Relaxed surfaces of GaRh2Sn2 (P-3m1)

Miller indices refer to the conventional cell with roughly a = 4.3 Å, c = 5.4 Å. A slab's termination, or an adsorbate's site, needn't be the most stable one. Unless it was free, the lattice is the bulk crystal's, which may come from another functional.

A (0001) slab (2 Ga, 4 Rh and 4 Sn atoms), relaxed in RPBE:
10
Lattice="4.428 0 0 -2.214 3.8348 0 0 0 23.8043" pbc="T T F"
Sn 0 2.557 7.176
Rh 2.214 1.278 8.201
Ga 0 0 9.009
Rh 0 2.557 9.938
Sn 2.214 1.278 10.994
Sn 0 2.557 12.811
Rh 2.214 1.278 13.866
Ga 0 0 14.796
Rh 0 2.557 15.603
Sn 2.214 1.278 16.628

A (0001) slab with C added as an adsorbate (1 C, 6 Ga, 12 Rh and 12 Sn atoms), relaxed in RPBE with the first 18 atoms held:
31
Lattice="0 7.6695 0 -6.642 3.8348 0 0 0 23.8043" pbc="T T F"
Sn -4.428 2.557 5.926
Sn 0 2.557 5.926
Sn -2.214 6.391 5.926
Rh -2.214 1.278 6.951
Rh -4.428 5.113 6.951
Rh 0 5.113 6.951
Ga 0 0 7.759
Ga -2.214 3.835 7.759
Ga -4.428 7.67 7.759
Rh -4.428 2.557 8.688
Rh 0 2.557 8.688
Rh -2.214 6.391 8.688
Sn -2.214 1.278 9.744
Sn -4.428 5.113 9.744
Sn 0 5.113 9.744
Sn -4.428 2.557 11.561
Sn 0 2.557 11.561
Sn -2.214 6.391 11.561
Rh -4.393 5.133 12.642
Rh -2.23 1.298 12.652
Rh -6.633 8.924 12.652
Ga -2.151 3.821 13.633
Ga -0.271 7.513 13.6
Ga -4.408 7.731 13.633
Rh -4.489 2.772 14.26
Rh -6.486 6.23 14.26
Rh -2.311 6.335 14.339
C -5.243 4.642 14.449
Sn -0.003 5.003 15.507
Sn -2.31 9 15.507
Sn -3.984 5.369 16.212

A (0001) slab with C added as an adsorbate (1 C, 6 Ga, 12 Rh and 12 Sn atoms), relaxed in RPBE with the first 18 atoms held:
31
Lattice="0 7.6695 0 -6.642 3.8348 0 0 0 23.8043" pbc="T T F"
Sn -4.428 2.557 5.926
Sn 0 2.557 5.926
Sn -2.214 6.391 5.926
Rh -2.214 1.278 6.951
Rh -4.428 5.113 6.951
Rh 0 5.113 6.951
Ga 0 0 7.759
Ga -2.214 3.835 7.759
Ga -4.428 7.67 7.759
Rh -4.428 2.557 8.688
Rh 0 2.557 8.688
Rh -2.214 6.391 8.688
Sn -2.214 1.278 9.744
Sn -4.428 5.113 9.744
Sn 0 5.113 9.744
Sn -4.428 2.557 11.561
Sn 0 2.557 11.561
Sn -2.214 6.391 11.561
Rh 0 5.127 12.588
Rh -2.16 1.267 12.699
Rh -4.482 5.102 12.699
Ga -2.22 3.818 13.557
Ga 0 7.619 13.584
Ga -4.422 7.653 13.557
Rh 0 2.687 14.33
Rh -2.275 6.334 14.284
Rh -4.367 10.168 14.284
Sn 0 5.252 15.469
Sn -4.363 4.923 15.604
Sn -2.279 8.758 15.604
C 0 1.596 15.815

A (0001) slab (6 Ga, 12 Rh and 12 Sn atoms), relaxed in RPBE with the first 18 atoms held:
30
Lattice="0 7.6695 0 -6.642 3.8348 0 0 0 23.8043" pbc="T T F"
Sn -4.428 2.557 5.926
Sn 0 2.557 5.926
Sn -2.214 6.391 5.926
Rh -2.214 1.278 6.951
Rh -4.428 5.113 6.951
Rh 0 5.113 6.951
Ga 0 0 7.759
Ga -2.214 3.835 7.759
Ga -4.428 7.67 7.759
Rh -4.428 2.557 8.688
Rh 0 2.557 8.688
Rh -2.214 6.391 8.688
Sn -2.214 1.278 9.744
Sn -4.428 5.113 9.744
Sn 0 5.113 9.744
Sn -4.428 2.557 11.561
Sn 0 2.557 11.561
Sn -2.214 6.391 11.561
Rh -2.213 1.278 12.611
Rh -4.428 5.113 12.612
Rh 0 5.114 12.611
Ga -6.64 3.836 13.555
Ga -2.213 3.835 13.55
Ga -4.427 7.67 13.55
Rh -4.427 2.558 14.344
Rh -6.64 6.392 14.344
Rh -2.211 6.393 14.342
Sn -2.215 1.279 15.375
Sn -4.422 5.116 15.375
Sn 0 5.112 15.375

A (0001) slab with CH3 added as an adsorbate (1 C, 6 Ga, 3 H, 12 Rh and 12 Sn atoms), relaxed in RPBE with the first 18 atoms held:
34
Lattice="0 7.6695 0 -6.642 3.8348 0 0 0 23.8043" pbc="T T F"
Sn -4.428 2.557 5.926
Sn 0 2.557 5.926
Sn -2.214 6.391 5.926
Rh -2.214 1.278 6.951
Rh -4.428 5.113 6.951
Rh 0 5.113 6.951
Ga 0 0 7.759
Ga -2.214 3.835 7.759
Ga -4.428 7.67 7.759
Rh -4.428 2.557 8.688
Rh 0 2.557 8.688
Rh -2.214 6.391 8.688
Sn -2.214 1.278 9.744
Sn -4.428 5.113 9.744
Sn 0 5.113 9.744
Sn -4.428 2.557 11.561
Sn 0 2.557 11.561
Sn -2.214 6.391 11.561
Rh -2.214 1.278 12.582
Rh -4.428 5.113 12.629
Rh 0 5.113 12.582
Ga -2.211 3.833 13.571
Ga -4.428 7.673 13.571
Ga -0.003 7.668 13.571
Rh -4.428 2.578 14.302
Rh -6.623 6.381 14.302
Rh -2.233 6.381 14.302
Sn -2.214 1.278 15.364
Sn 0 5.113 15.364
Sn -4.428 5.113 15.486
C -4.428 5.113 17.702
H -5.332 4.599 18.049
H -3.531 4.587 18.049
H -4.421 6.153 18.049

A (0001) slab with CH3 added as an adsorbate (1 C, 6 Ga, 3 H, 12 Rh and 12 Sn atoms), relaxed in RPBE with the first 18 atoms held:
34
Lattice="0 7.6695 0 -6.642 3.8348 0 0 0 23.8043" pbc="T T F"
Sn -4.428 2.557 5.926
Sn 0 2.557 5.926
Sn -2.214 6.391 5.926
Rh -2.214 1.278 6.951
Rh -4.428 5.113 6.951
Rh 0 5.113 6.951
Ga 0 0 7.759
Ga -2.214 3.835 7.759
Ga -4.428 7.67 7.759
Rh -4.428 2.557 8.688
Rh 0 2.557 8.688
Rh -2.214 6.391 8.688
Sn -2.214 1.278 9.744
Sn -4.428 5.113 9.744
Sn 0 5.113 9.744
Sn -4.428 2.557 11.561
Sn 0 2.557 11.561
Sn -2.214 6.391 11.561
Rh -2.249 1.298 12.62
Rh -4.428 5.072 12.621
Rh -6.607 8.968 12.621
Ga -6.589 3.804 13.55
Ga -2.267 3.804 13.55
Ga -4.428 7.73 13.55
Rh 0 2.557 14.261
Rh -2.214 6.391 14.261
Rh -4.427 2.556 14.635
Sn -2.086 1.204 15.393
Sn -0.126 5.04 15.394
Sn -4.428 5.259 15.394
C -4.423 2.553 16.88
H -5.309 3.065 17.284
H -3.535 3.065 17.281
H -4.422 9.199 17.281
